Relaxed point defects in Ba3SrNb2O9 (P63/m)

Each is one defect in a periodic cell, named by the atoms that it adds and removes. Nearby atoms may have rearranged, and its site needn't be the most stable one. Unless it was free, the lattice is the bulk crystal's, which may come from another functional.

One Nb vacancy (Ba18Nb11O54Sr6, charge -2, atomic moments summing to 0.8 μB), loosely relaxed in r2SCAN:
89
Lattice="9.1153 5.2627 0 0 10.5254 0 0 0 15.4985" pbc="T T T"
O 3.577 3.118 1.134
O 6.599 8.465 1.201
O 1.597 1.136 1.303
O 4.58 6.348 1.265
O 0.417 8.542 1.265
O 7.621 11.67 1.398
O 1.392 5.856 1.648
O 4.416 10.894 1.635
O 7.464 5.793 1.673
Ba 3.044 8.668 1.673
Ba 6.144 14.022 1.717
Ba 0.081 3.487 1.862
Nb 6.074 6.978 2.289
Nb 3.173 12.18 2.313
Nb 0.038 7.03 2.374
O 4.887 8.045 3.614
O 1.946 2.718 3.68
O 4.572 12.835 3.713
O 7.926 13.302 3.724
O 5.798 5.454 3.801
O 1.503 7.606 3.834
O 7.48 7.588 3.821
O 2.7 10.726 3.838
Ba 3.037 5.279 3.891
Ba 9.096 5.306 3.905
Ba 6.153 10.493 3.899
O 8.891 10.799 3.888
Nb 2.922 1.809 5.288
Nb 6.15 7.076 5.286
Nb 0.036 6.958 5.358
Ba 6.058 14.008 5.72
Ba 3.033 8.825 5.762
O 4.4 6.578 5.918
O 4.295 11.229 6.023
O 3.364 3.496 6.067
O 0.307 8.743 6.051
O 7.294 5.899 6.236
O 6.295 8.736 6.182
O 7.49 11.786 6.167
O 1.395 1.265 6.254
O 1.308 5.987 6.341
Ba 0.078 3.599 7.189
Sr 3.353 5.373 7.704
Sr 5.937 10.664 7.742
Sr 9.052 15.637 7.767
O 5.512 12.714 8.932
O 1.838 4.248 9.064
O 7.667 9.804 9.084
O 5.272 5.038 9.203
O 2.76 7.207 9.179
O 1.801 9.984 9.227
O 9.071 7.01 9.274
O 4.631 9.477 9.404
O 7.96 14.252 9.436
Ba 2.749 1.958 9.687
Ba 0.145 6.443 9.75
Ba 6.476 7.492 9.794
Nb 6.149 3.582 10.044
Nb 2.994 8.831 10.118
O 4.67 2.979 11.386
Ba 3.349 5.376 11.384
O 1.568 8.101 11.574
Ba 9.11 15.584 11.588
O 6.404 5.021 11.721
O 4.255 7.897 11.67
O 3.076 10.356 11.728
Ba 5.846 10.579 11.726
O 7.244 12.965 11.783
O 1.431 3.275 11.919
O 0.833 4.668 11.877
O 7.328 8.316 12.07
Nb 2.974 8.726 13.115
Nb 5.943 13.915 13.083
Nb 8.87 8.768 13.19
O 4.497 4.515 13.715
O 8.778 6.889 13.733
Ba 5.948 6.855 13.807
O 7.793 10.246 13.806
O 5.371 12.285 13.914
O 2.632 7.04 13.972
O 1.57 9.719 13.974
Ba 2.74 1.762 14.132
O 4.5 9.236 14.134
Ba 9.095 12.427 14.07
O 7.3 14.453 14.349
O 0.977 3.775 14.736
Sr 2.91 5.128 15.425
Sr 9.019 5.286 15.488
Sr 6.078 10.49 15.46

Nb in place of one Ba atom (Ba17Nb13O54Sr6, charge +3), loosely relaxed in r2SCAN:
90
Lattice="9.1153 5.2627 0 0 10.5254 0 0 0 15.4985" pbc="T T T"
Sr 6.221 10.342 0.026
Sr 0.125 0.235 0.058
O 4.897 6.959 0.97
O 3.847 11.345 1.06
O 7.751 11.873 1.157
Ba 6.145 14.028 1.186
O 1.024 2.145 1.579
O 1.69 6.399 1.648
O 3.502 3.676 1.683
O 7.462 5.729 1.651
O 7.338 8.632 1.731
O 0.381 8.88 1.683
Ba 3.039 8.771 1.902
Nb 6.238 7.024 2.242
Nb 2.968 1.961 2.257
Nb 0.056 7.122 2.282
Nb 9.084 8.528 2.874
O 8.991 10.354 3.382
O 5.18 8.099 3.646
O 2.504 10.948 3.576
O 5.839 5.624 3.74
O 4.354 12.75 3.738
O 7.914 12.965 3.833
Ba 2.947 5.312 3.928
O 1.603 2.963 3.959
O 7.984 7.557 4.044
Ba 6.137 10.564 3.952
Ba 9.044 15.56 3.994
O 1.364 7.57 4.059
Nb 5.956 7.008 5.338
Nb 2.961 12.148 5.288
Nb 0.042 6.967 5.448
Ba 6.004 13.94 5.647
O 4.269 11.016 6.027
O 7.456 11.531 6.01
O 1.394 0.983 6.146
O 1.213 5.663 6.147
O 4.318 6.537 6.1
O 3.37 3.261 6.166
O 7.17 5.799 6.173
O 6.372 8.657 6.16
O 0.193 8.45 6.555
Ba 9.066 8.642 6.595
Ba 2.937 8.786 6.699
Sr 3.067 5.162 7.748
Sr 6.046 10.574 7.747
Sr 8.95 5.233 7.823
O 8.676 7.266 9.004
O 7.973 9.996 9.042
O 2.609 7.149 9.108
O 4.568 9.21 9.071
O 1.803 9.89 9.139
O 1.626 3.941 9.181
O 5.77 12.386 9.327
O 4.732 4.632 9.415
O 7.625 14.709 9.49
Ba 9.06 12.362 9.638
Ba 6.066 6.984 9.665
Ba 3.01 12.255 9.692
Nb 3.017 8.737 10.132
Nb 9.079 8.827 10.085
Nb 6.012 3.502 10.254
O 1.173 2.498 11.548
O 0.241 5.065 11.531
O 4.248 7.789 11.538
O 7.639 8.228 11.474
Ba 2.991 5.248 11.606
O 1.569 8.222 11.583
O 3.282 10.304 11.58
O 4.635 2.916 11.747
Ba 6.094 10.534 11.691
O 7.32 13.061 11.734
Ba 9.099 15.775 11.706
O 6.271 5.043 11.819
Nb 0.016 3.461 13.05
Nb 3.037 8.797 13.1
Nb 6.169 14.018 13.227
Ba 0.001 6.975 13.683
Ba 6 6.986 13.655
Ba 3.164 12.27 13.691
O 8.702 7.052 13.827
O 7.795 9.856 13.816
O 1.624 4.038 13.883
O 2.76 7.078 13.865
O 4.658 9.349 13.933
O 1.77 9.889 13.994
O 5.847 12.331 14.124
O 7.728 14.541 14.213
O 4.918 4.493 14.298
Sr 2.97 5.297 15.469

Nb in place of one Ba atom (Ba17Nb13O54Sr6, charge +1), relaxed in r2SCAN:
90
Lattice="9.1153 5.2627 0 0 10.5254 0 0 0 15.4985" pbc="T T T"
Sr 6.144 10.435 0.029
Sr 0.173 0.151 0.094
O 5.132 7.067 0.93
O 3.735 11.309 1.016
O 7.795 11.988 1.044
O 0.995 2.105 1.531
Ba 6.122 3.625 1.45
O 3.464 3.638 1.633
O 7.555 5.699 1.703
O 1.702 6.347 1.669
O 0.481 8.834 1.74
O 7.128 9.038 1.78
Ba 3.148 8.669 1.961
Nb 2.919 1.941 2.269
Nb 0.044 7.055 2.292
Nb 6.508 7.18 2.325
Nb 8.955 8.49 2.704
O 8.921 10.414 3.431
O 2.588 10.872 3.585
O 5.142 8.064 3.708
O 4.376 12.766 3.696
O 5.81 5.527 3.77
O 7.929 13.022 3.823
Ba 2.908 5.22 3.926
O 1.639 2.829 3.954
Ba 6.115 10.526 3.954
Ba 9.079 15.575 3.963
O 1.412 7.549 4.128
O 7.887 7.56 4.089
Nb 5.94 6.942 5.301
Nb 2.928 12.166 5.265
Nb 0.049 6.921 5.437
Ba 6.006 13.936 5.615
O 4.261 11.027 6.014
O 7.435 11.53 5.998
O 4.299 6.47 6.097
O 1.411 0.947 6.173
O 3.377 3.252 6.183
O 1.17 5.591 6.174
O 7.186 5.762 6.188
O 6.308 8.59 6.225
Ba 8.999 8.58 6.436
O 0.215 8.368 6.611
Ba 2.971 8.759 6.555
Sr 3.052 5.147 7.734
Sr 6.035 10.571 7.714
Sr 8.951 5.205 7.8
O 8.73 7.272 8.996
O 2.595 7.163 9.056
O 4.583 9.209 9.065
O 1.8 9.912 9.134
O 7.946 9.997 9.074
O 1.658 3.998 9.279
O 5.755 12.4 9.317
O 4.742 4.663 9.417
O 7.621 14.725 9.503
Ba 9.052 12.369 9.616
Ba 2.997 1.736 9.682
Ba 6.083 6.989 9.656
Nb 3.013 8.741 10.08
Nb 9.08 8.837 10.083
Nb 6.002 3.509 10.266
O 4.23 7.783 11.507
O 1.565 8.224 11.545
O 7.658 8.22 11.481
O 3.295 10.314 11.537
O 1.174 2.496 11.579
O 0.227 5.074 11.552
Ba 2.986 5.26 11.606
O 4.612 2.952 11.731
Ba 9.09 5.254 11.72
Ba 6.095 10.543 11.685
O 7.311 13.066 11.72
O 6.275 5.053 11.834
Nb 0.016 3.462 13.07
Nb 3.039 8.803 13.051
Nb 6.175 14.043 13.25
Ba 9.106 12.22 13.712
Ba 3.144 12.288 13.713
Ba 6.015 7.019 13.776
O 7.768 9.833 13.833
O 1.614 4.087 13.903
O 2.75 7.099 13.857
O 8.736 7.055 13.875
O 4.652 9.375 13.878
O 1.758 9.908 13.908
O 5.815 12.321 14.028
O 7.757 14.538 14.191
O 4.927 4.504 14.309
Sr 3.026 5.345 15.49

Nb in place of one Ba atom (Ba17Nb13O54Sr6, charge -1), loosely relaxed in r2SCAN:
90
Lattice="9.1153 5.2627 0 0 10.5254 0 0 0 15.4985" pbc="T T T"
Sr 6.042 10.547 0.043
Sr 0.017 0.061 0.08
Sr 2.865 5.231 0.128
O 3.571 11.454 0.918
O 6.941 6.039 0.97
O 0.406 8.245 1.17
O 0.728 4.984 1.457
O 5.762 8.794 1.577
O 0.84 1.596 1.789
O 3.534 3.654 1.763
O 4.241 6.503 1.753
Ba 2.986 8.867 1.776
O 7.234 11.625 1.806
Ba 6.1 14.005 1.767
Nb 2.748 2.004 2.342
Nb 6.013 7.054 2.263
Nb 9.007 12.067 2.488
Nb 0.378 3.508 2.67
O 7.767 7.763 3.352
O 1.623 7.441 3.669
O 2.677 10.887 3.732
O 7.928 13.457 3.71
O 6.039 5.62 3.818
O 4.509 12.788 3.843
Ba 6.122 10.419 3.926
Ba 0.004 0.036 3.967
Ba 3.244 5.341 4
O 8.971 10.39 3.966
O 1.731 3.027 4.072
O 4.929 7.99 4.074
Nb 0.042 6.99 5.12
Nb 3.184 12.242 5.335
Nb 6.15 7.095 5.401
Ba 6.273 14.049 5.789
Ba 2.945 8.665 5.944
O 7.557 5.958 6.043
O 0.361 8.733 6.056
O 6.734 8.733 6.142
O 7.511 11.75 6.055
O 1.536 1.226 6.208
O 1.48 6.065 6.191
O 4.328 10.99 6.156
O 3.588 3.352 6.267
Ba 0.236 3.63 6.373
O 4.748 6.547 6.509
Sr 0.058 10.489 7.706
Sr 6.142 10.543 7.71
Sr 3.133 5.251 7.783
O 1.57 3.887 9.022
O 8.656 7.123 9.158
O 7.953 9.965 9.176
O 2.742 7.081 9.338
O 4.712 9.278 9.278
O 1.815 9.874 9.265
O 5.765 12.334 9.322
O 7.675 14.584 9.259
O 4.769 4.572 9.425
Ba 0.063 7.035 9.672
Ba 6.058 6.952 9.685
Ba 3.089 12.28 9.653
Nb 0.008 3.471 10.074
Nb 3.097 8.776 10.161
Nb 6.126 13.989 10.196
O 1.224 2.504 11.498
O 0.309 5.029 11.549
O 7.656 8.235 11.563
O 3.317 10.309 11.622
O 4.65 2.928 11.722
O 6.337 5.068 11.692
Ba 3.069 5.263 11.712
O 4.259 7.76 11.672
O 1.595 8.21 11.665
Ba 0.024 10.516 11.681
Ba 6.114 10.528 11.667
O 7.327 13.067 11.658
Nb 0.027 3.531 13.065
Nb 3.035 8.743 13.145
Nb 6.06 3.575 13.183
O 1.683 4.043 13.847
Ba 6.134 7.022 13.805
O 8.864 7.072 13.846
Ba 3.087 12.228 13.76
O 7.834 9.891 13.915
Ba 9.086 12.361 13.884
O 4.662 9.33 13.953
O 1.75 9.882 13.988
O 7.701 14.644 14.005
O 4.781 4.649 14.097
O 2.701 7.118 14.081
O 5.835 12.423 14.066

Nb in place of one Ba atom (Ba17Nb13O54Sr6, charge -3), loosely relaxed in r2SCAN:
90
Lattice="9.1153 5.2627 0 0 10.5254 0 0 0 15.4985" pbc="T T T"
Sr 0.018 0.105 0.144
Sr 3.059 5.191 0.067
Sr 5.973 10.428 0.134
O 6.992 6.016 0.929
O 1.707 1.576 1.014
O 0.297 8.58 1.323
O 1.199 5.825 1.414
O 7.527 11.676 1.404
O 4.36 6.66 1.455
O 3.611 3.466 1.613
Ba 6.241 14.095 1.725
O 6.585 8.789 1.824
O 4.313 11.027 1.811
Ba 0.038 3.538 1.882
Ba 2.916 8.755 1.856
Nb 3.043 1.799 2.417
Nb 6.049 7.022 2.394
Nb 9.099 12.293 2.515
O 8.137 6.846 3.6
O 5.786 5.41 3.695
O 2.076 10.769 3.691
O 1.719 2.818 3.785
Ba 3.086 5.267 3.782
O 1.648 7.532 3.754
O 7.653 13.272 3.753
O 4.759 8.042 3.872
Ba 6.137 10.632 3.859
O 8.918 10.692 4.009
O 4.455 12.876 3.961
Nb 0.315 0.617 4.722
Nb 6.304 7.047 5.087
Nb 9.093 12.538 5.096
Nb 2.873 1.762 5.24
O 0.409 9.291 5.561
Ba 5.989 3.625 5.727
Ba 3.107 8.512 5.78
O 6.742 8.776 5.846
O 7.591 5.821 6.039
O 4.008 10.98 6.109
O 3.165 3.486 6.151
O 4.78 6.393 6.201
Ba 0.179 4.024 6.304
O 7.541 11.969 6.259
O 1.103 1.523 6.363
O 1.355 6.439 6.39
Sr 6.034 10.527 7.576
Sr 3.158 5.345 7.674
Sr 9.066 15.68 7.809
O 7.92 9.796 9.014
O 1.579 3.942 9.083
O 1.822 9.849 9.219
O 5.692 12.31 9.226
O 4.806 4.601 9.318
O 4.714 9.258 9.284
O 2.742 7.047 9.361
O 8.716 6.976 9.355
O 7.706 14.448 9.353
Ba 3.016 12.245 9.601
Ba 0.024 6.943 9.673
Ba 6.059 6.955 9.753
Nb 0.003 3.449 10.058
Nb 3.076 8.75 10.151
Nb 6.038 13.939 10.161
O 0.234 4.968 11.498
O 1.223 2.481 11.555
O 4.568 2.889 11.604
O 1.586 8.222 11.599
O 7.604 8.259 11.569
O 3.298 10.288 11.635
O 6.352 4.977 11.677
Ba 3.021 5.229 11.7
O 4.24 7.74 11.675
Ba 6.014 10.476 11.738
O 7.201 12.945 11.662
Ba 9.103 15.712 11.705
Nb 9.042 8.779 13.049
Nb 2.97 8.689 13.139
Nb 6.094 13.935 13.148
Ba 2.92 1.746 13.74
O 8.796 7.056 13.839
O 1.541 4.089 13.906
O 4.742 4.538 13.922
Ba 6.072 6.886 13.999
O 2.622 7.04 14.004
O 4.583 9.215 14.042
O 7.762 9.825 13.995
O 1.709 9.852 13.98
O 5.648 12.291 14.033
O 7.635 14.491 14.103
Ba 9.081 12.209 14.571

Nb in place of one Ba atom (Ba17Nb13O54Sr6, charge -2, atomic moments summing to 0.9 μB), loosely relaxed in r2SCAN:
90
Lattice="9.1153 5.2627 0 0 10.5254 0 0 0 15.4985" pbc="T T T"
Sr 2.921 5.23 0.07
Sr 6.052 10.498 0.1
Sr 9.104 15.725 0.101
O 7.034 5.907 1.035
O 1.719 1.299 1.094
O 0.417 8.32 1.117
O 4.359 6.655 1.353
O 3.428 3.44 1.602
O 7.518 11.616 1.596
O 1.191 5.586 1.709
O 6.569 8.751 1.72
Ba 0.035 3.266 1.758
Ba 6.124 3.544 1.821
O 4.407 11.055 1.844
Ba 2.986 8.813 1.851
Nb 0.044 6.965 2.374
Nb 6.025 7.017 2.399
Nb 3.075 12.261 2.485
O 8.011 6.915 3.601
O 5.716 5.414 3.698
O 1.491 7.543 3.738
Ba 3.026 5.259 3.777
O 4.701 8.06 3.832
Ba 6.2 10.648 3.848
O 2.175 10.683 3.806
O 7.863 13.197 3.767
O 1.553 2.623 3.867
O 4.523 13 3.918
O 8.929 10.84 4.239
Nb 0.364 0.726 4.647
Nb 6.287 7.122 5.058
Nb 3.007 1.792 5.233
Nb 9.09 12.562 5.338
O 0.402 9.223 5.641
Ba 6.001 3.774 5.749
Ba 3.113 8.63 5.751
O 6.755 8.854 5.806
O 7.65 5.914 5.961
O 3.167 3.573 6.076
O 4.199 11.033 6.05
O 4.801 6.438 6.216
Ba 0.228 3.857 6.316
O 1.293 1.442 6.39
O 1.328 6.524 6.517
O 7.593 12.218 6.49
Sr 6.051 10.535 7.612
Sr 3.209 5.358 7.687
Sr 9.08 15.74 7.77
O 7.988 9.815 8.936
O 1.642 3.974 9.146
O 4.873 4.545 9.237
O 1.812 9.83 9.208
O 8.752 7.032 9.345
O 4.709 9.273 9.296
O 5.727 12.254 9.323
O 2.815 7.03 9.387
O 7.747 14.46 9.35
Ba 0.074 6.961 9.491
Ba 3.02 12.253 9.645
Ba 6.055 6.959 9.781
Nb 0.019 3.507 10.065
Nb 3.063 8.757 10.157
Nb 6.096 13.935 10.16
O 0.228 5.043 11.487
O 7.624 8.291 11.536
O 1.185 2.498 11.62
O 4.568 2.907 11.625
O 6.299 4.967 11.637
O 1.538 8.184 11.58
O 3.279 10.285 11.639
Ba 3.021 5.239 11.685
O 4.241 7.798 11.715
Ba 5.999 10.505 11.694
O 7.234 12.951 11.696
Ba 9.075 15.734 11.674
Nb 5.982 3.464 13.144
Nb 3.003 8.721 13.141
Nb 9 8.723 13.057
Ba 9.062 12.275 13.661
Ba 2.883 1.732 13.88
O 1.477 4.087 13.929
O 1.638 9.853 13.872
O 7.731 9.892 13.896
O 4.677 4.585 13.977
O 2.599 7.05 13.955
O 8.71 7.087 13.972
O 5.599 12.339 14.047
O 7.586 14.526 14.022
O 4.497 9.268 14.19
Ba 5.982 6.898 14.29

Nb in place of one Ba atom (Ba17Nb13O54Sr6, atomic moments summing to 0.9 μB), loosely relaxed in r2SCAN:
90
Lattice="9.1153 5.2627 0 0 10.5254 0 0 0 15.4985" pbc="T T T"
Sr 6.047 10.528 0.02
Sr 0.014 0.079 0.055
Sr 2.853 5.253 0.114
O 3.581 11.465 0.937
O 6.952 6.029 1.006
O 0.438 8.181 1.133
O 0.738 5.026 1.516
O 5.783 8.809 1.612
O 7.265 11.654 1.745
Ba 6.042 14.01 1.71
O 0.832 1.608 1.781
O 3.496 3.672 1.769
O 4.247 6.514 1.753
Ba 3.025 8.894 1.778
Nb 2.739 2.007 2.346
Nb 6.01 7.054 2.276
Nb 9.016 12.087 2.414
Nb 0.365 3.5 2.685
O 7.794 7.77 3.375
O 1.562 7.434 3.67
O 2.669 10.886 3.726
O 7.952 13.356 3.717
O 6.04 5.62 3.825
O 4.502 12.794 3.826
Ba 6.151 10.433 3.924
Ba 3.234 5.344 3.988
Ba 9.113 5.295 3.967
O 8.951 10.458 3.966
O 1.707 3.026 4.086
O 4.93 7.994 4.092
Nb 0.084 6.986 5.203
Nb 3.18 12.246 5.325
Nb 6.147 7.092 5.417
Ba 6.243 14.043 5.781
O 7.557 5.944 6.04
Ba 3.003 8.709 6.02
O 0.382 8.711 6.064
O 6.734 8.733 6.15
O 4.361 11.018 6.135
O 7.565 11.769 6.111
O 1.545 1.189 6.199
O 3.575 3.363 6.244
O 1.477 6.06 6.203
Ba 0.228 3.577 6.424
O 4.745 6.552 6.525
Sr 0.045 10.49 7.726
Sr 6.143 10.545 7.73
Sr 3.147 5.232 7.804
O 1.562 3.879 9.008
O 8.649 7.135 9.133
O 4.7 9.27 9.249
O 1.818 9.875 9.246
O 7.956 9.969 9.175
O 2.729 7.082 9.317
O 5.766 12.33 9.335
O 7.673 14.582 9.266
O 4.766 4.564 9.436
Ba 6.055 6.95 9.683
Ba 0.055 7.03 9.679
Ba 3.089 12.279 9.666
Nb 0.004 3.47 10.075
Nb 3.091 8.771 10.149
Nb 6.126 13.985 10.209
O 1.223 2.51 11.493
O 0.305 5.032 11.552
O 7.658 8.228 11.554
O 3.312 10.305 11.613
O 4.651 2.924 11.736
O 6.331 5.065 11.701
Ba 3.072 5.262 11.712
O 4.257 7.763 11.656
O 1.588 8.212 11.651
Ba 0.02 10.52 11.675
Ba 6.104 10.52 11.656
O 7.328 13.064 11.667
Nb 0.027 3.529 13.063
Nb 3.031 8.747 13.135
Nb 6.054 3.575 13.197
Ba 3.086 12.232 13.75
Ba 6.129 7.02 13.769
O 8.86 7.068 13.839
Ba 9.08 12.352 13.771
O 1.678 4.041 13.853
O 7.83 9.885 13.907
O 4.659 9.32 13.951
O 1.754 9.884 13.988
O 7.699 14.638 14.016
O 4.782 4.648 14.123
O 2.694 7.113 14.053
O 5.828 12.427 14.087

Nb in place of one Ba atom (Ba17Nb13O54Sr6, charge +2, atomic moments summing to 0.9 μB), loosely relaxed in r2SCAN:
90
Lattice="9.1153 5.2627 0 0 10.5254 0 0 0 15.4985" pbc="T T T"
Sr 6.205 10.341 0.041
Sr 0.135 0.241 0.071
O 4.866 6.992 0.97
O 3.836 11.316 1.066
O 7.743 11.897 1.143
Ba 6.126 14.045 1.261
O 7.422 5.754 1.59
O 1.668 6.387 1.65
O 1.036 2.011 1.678
O 3.475 3.657 1.662
O 0.38 8.88 1.68
O 7.189 8.708 1.772
Ba 3.036 8.763 1.936
Nb 2.96 1.94 2.281
Nb 0.04 7.123 2.288
Nb 6.226 7.05 2.253
Nb 9.074 8.601 2.873
O 8.991 10.424 3.458
O 2.582 10.899 3.625
O 5.828 5.589 3.728
O 5.07 8.052 3.683
O 4.387 12.761 3.74
O 7.923 13.013 3.828
Ba 2.968 5.297 3.928
Ba 9.063 15.635 3.944
O 1.671 2.922 4.004
O 7.852 7.533 3.975
Ba 6.102 10.516 3.951
O 1.383 7.583 4.069
Nb 5.977 6.995 5.316
Nb 2.964 12.176 5.295
Nb 0.054 6.956 5.432
Ba 6.024 13.938 5.614
O 4.282 11.03 6.041
O 7.459 11.528 5.988
O 1.218 5.651 6.149
O 4.35 6.514 6.119
O 1.419 0.978 6.181
O 3.415 3.268 6.202
O 7.201 5.786 6.156
O 6.365 8.647 6.163
Ba 9.063 8.621 6.484
O 0.211 8.416 6.576
Ba 2.959 8.787 6.614
Sr 3.073 5.164 7.741
Sr 6.056 10.581 7.729
Sr 8.958 5.219 7.806
O 8.672 7.269 8.982
O 2.615 7.148 9.104
O 4.579 9.217 9.065
O 1.804 9.896 9.14
O 7.965 10.006 9.061
O 1.633 3.947 9.188
O 5.776 12.384 9.341
O 4.736 4.633 9.425
O 7.631 14.708 9.496
Ba 9.067 12.362 9.633
Ba 6.067 6.985 9.655
Ba 3.018 12.256 9.675
Nb 3.023 8.741 10.11
Nb 9.081 8.82 10.064
Nb 6.017 3.505 10.266
O 1.173 2.493 11.538
O 0.247 5.062 11.531
O 4.249 7.786 11.525
O 7.643 8.227 11.466
Ba 2.993 5.249 11.609
O 1.571 8.227 11.571
O 3.291 10.307 11.568
Ba 6.099 10.531 11.682
O 7.322 13.059 11.743
Ba 9.102 15.777 11.707
O 4.634 2.92 11.753
O 6.277 5.045 11.822
Nb 0.019 3.468 13.04
Nb 3.038 8.798 13.083
Nb 6.17 14.019 13.244
Ba 6.006 6.988 13.684
Ba 9.113 12.239 13.698
Ba 3.166 12.269 13.709
O 2.755 7.079 13.85
O 8.713 7.055 13.821
O 7.795 9.855 13.815
O 1.629 4.042 13.878
O 4.662 9.352 13.909
O 1.769 9.892 13.972
O 5.841 12.334 14.124
O 7.736 14.543 14.208
O 4.917 4.505 14.296
Sr 2.976 5.313 15.481

One Ba vacancy (Ba17Nb12O54Sr6, charge -2), loosely relaxed in r2SCAN:
89
Lattice="9.1153 5.2627 0 0 10.5254 0 0 0 15.4985" pbc="T T T"
Sr 3.002 5.202 0.024
Sr 9.082 5.324 0.023
Sr 6.148 10.524 0.026
O 1.626 0.947 1.462
O 3.473 3.352 1.465
O 7.248 5.841 1.466
O 1.404 6.185 1.47
O 6.086 8.638 1.457
O 7.516 11.857 1.464
O 0.258 8.785 1.645
O 4.416 6.344 1.651
O 4.449 11.175 1.652
Ba 3.042 8.771 1.858
Ba 6.077 14.033 1.959
Nb 0.006 7.017 2.384
Nb 6.074 7.018 2.383
Nb 3.037 12.275 2.384
Ba 0.041 0.028 3.779
Ba 2.993 5.28 3.78
Ba 6.083 10.476 3.784
O 1.946 2.707 3.855
O 7.451 7.484 3.854
O 1.478 7.626 3.929
O 4.812 7.991 3.926
O 2.828 10.693 3.927
O 8.833 10.853 3.857
O 5.748 5.431 3.963
O 4.575 12.784 3.965
O 7.91 13.356 3.962
Nb 6.033 6.984 5.379
Nb 3.088 12.253 5.38
Nb 9.11 12.332 5.38
Ba 0 3.507 5.552
Ba 6.076 3.509 5.912
Ba 3.037 8.768 5.871
O 1.393 1.281 6.176
O 1.227 5.826 6.181
O 6.493 8.672 6.182
O 3.433 3.369 6.303
O 7.282 5.865 6.3
O 7.511 11.81 6.295
O 4.445 6.559 6.351
O 0.422 8.651 6.362
O 4.247 11.091 6.355
Sr 0.017 0.054 7.718
Sr 2.984 5.249 7.718
Sr 6.116 10.484 7.718
O 1.641 4.004 9.284
O 4.795 4.631 9.269
O 2.668 7.11 9.277
O 8.723 7.108 9.279
O 4.668 9.282 9.28
O 1.783 9.925 9.281
O 7.868 9.946 9.284
O 5.744 12.367 9.263
O 7.689 14.584 9.267
Ba 6.066 6.994 9.543
Ba 3.065 12.281 9.543
Ba 9.103 12.304 9.541
Nb 0 3.51 10.114
Nb 6.077 3.51 10.126
Nb 3.04 8.773 10.133
O 1.201 2.491 11.592
O 4.604 2.957 11.613
O 0.282 5.061 11.592
O 6.337 5.062 11.613
Ba 3.035 5.258 11.612
Ba 9.112 5.272 11.612
O 4.248 7.769 11.622
O 1.564 8.224 11.62
O 7.631 8.24 11.592
O 3.303 10.324 11.618
Ba 6.085 10.528 11.613
O 7.29 13.036 11.612
Nb 0 3.51 13.088
Nb 6.077 3.511 13.113
Nb 3.038 8.773 13.115
Ba 0.019 7.014 13.656
Ba 6.07 7.038 13.659
Ba 3.027 12.266 13.657
O 1.649 4.034 13.877
O 8.743 7.085 13.88
O 7.836 9.937 13.876
O 4.824 4.67 13.955
O 2.71 7.104 13.971
O 4.651 9.33 13.963
O 1.751 9.895 13.959
O 5.699 12.374 13.961
O 7.708 14.54 13.955

One Ba vacancy (Ba17Nb12O54Sr6), loosely relaxed in r2SCAN:
89
Lattice="9.1153 5.2627 0 0 10.5254 0 0 0 15.4985" pbc="T T T"
Sr 0.005 0.07 0.01
Sr 2.854 5.296 0.067
O 0.713 8.176 0.947
O 3.201 3.311 1.375
O 7.42 11.947 1.361
O 7.278 5.804 1.528
O 5.955 8.583 1.469
O 4.403 11.244 1.61
Ba 5.826 3.55 1.655
O 4.37 6.252 1.717
O 1.561 11.232 1.679
Ba 3.158 8.838 1.898
Nb 8.969 12.422 2.259
Nb 2.97 1.742 2.401
O 0.715 5.322 2.367
Nb 6.059 6.964 2.415
O 8.95 10.653 3.594
O 8.033 13.462 3.628
O 1.448 7.551 3.782
Ba 5.951 10.427 3.778
Ba 0.029 0.234 3.875
O 1.849 2.61 3.916
Ba 3.106 5.18 3.93
O 7.413 7.569 3.863
O 4.5 12.889 3.851
O 5.795 5.417 3.961
O 4.785 7.947 3.985
O 2.936 10.671 4.017
Nb 0.187 7.081 5.271
Nb 6.036 6.993 5.409
Nb 3.096 12.276 5.4
Ba 9.077 8.766 5.744
O 7.599 11.594 5.743
Ba 6.151 13.998 5.749
O 1.326 5.846 6.103
Ba 3.142 8.834 6.059
O 3.499 3.437 6.218
O 7.378 5.863 6.195
O 1.464 1.288 6.292
O 0.343 8.615 6.318
O 6.453 8.652 6.275
O 4.387 11.186 6.298
O 4.466 6.518 6.36
Sr 6.227 10.603 7.694
Sr 3.044 5.233 7.779
Sr 9.114 5.306 7.774
O 2.688 7.155 9.236
O 8.766 7.177 9.229
O 4.701 9.325 9.161
O 1.823 9.925 9.226
O 8.015 10.03 9.159
O 1.72 4.012 9.339
O 5.807 12.432 9.274
O 4.81 4.686 9.359
O 7.699 14.687 9.394
Ba 6.106 7.028 9.586
Ba 3.083 12.286 9.594
Ba 0.031 7.127 9.715
Nb 0.033 3.566 10.103
Nb 3.114 8.811 10.092
Nb 6.08 3.547 10.207
O 7.649 8.287 11.546
O 1.204 2.528 11.628
O 0.273 5.099 11.587
Ba 3.027 5.302 11.621
Ba 9.11 5.328 11.641
O 4.265 7.816 11.58
O 1.587 8.26 11.612
O 3.328 10.354 11.566
O 4.606 2.992 11.672
O 6.291 5.104 11.749
Ba 6.095 10.576 11.654
O 7.283 13.097 11.697
Nb 3.011 8.82 13.081
Nb 9.098 8.794 13.083
Nb 6.04 3.561 13.205
Ba 3.028 1.807 13.652
Ba 6.023 7.063 13.675
Ba 9.098 12.341 13.662
O 1.598 4.105 13.915
O 8.713 7.113 13.903
O 4.64 9.375 13.911
O 1.745 9.976 13.902
O 7.808 9.962 13.861
O 2.73 7.153 13.981
O 5.688 12.397 14.019
O 7.657 14.56 14.084
O 4.774 4.64 14.177
Sr 6.109 10.475 15.497
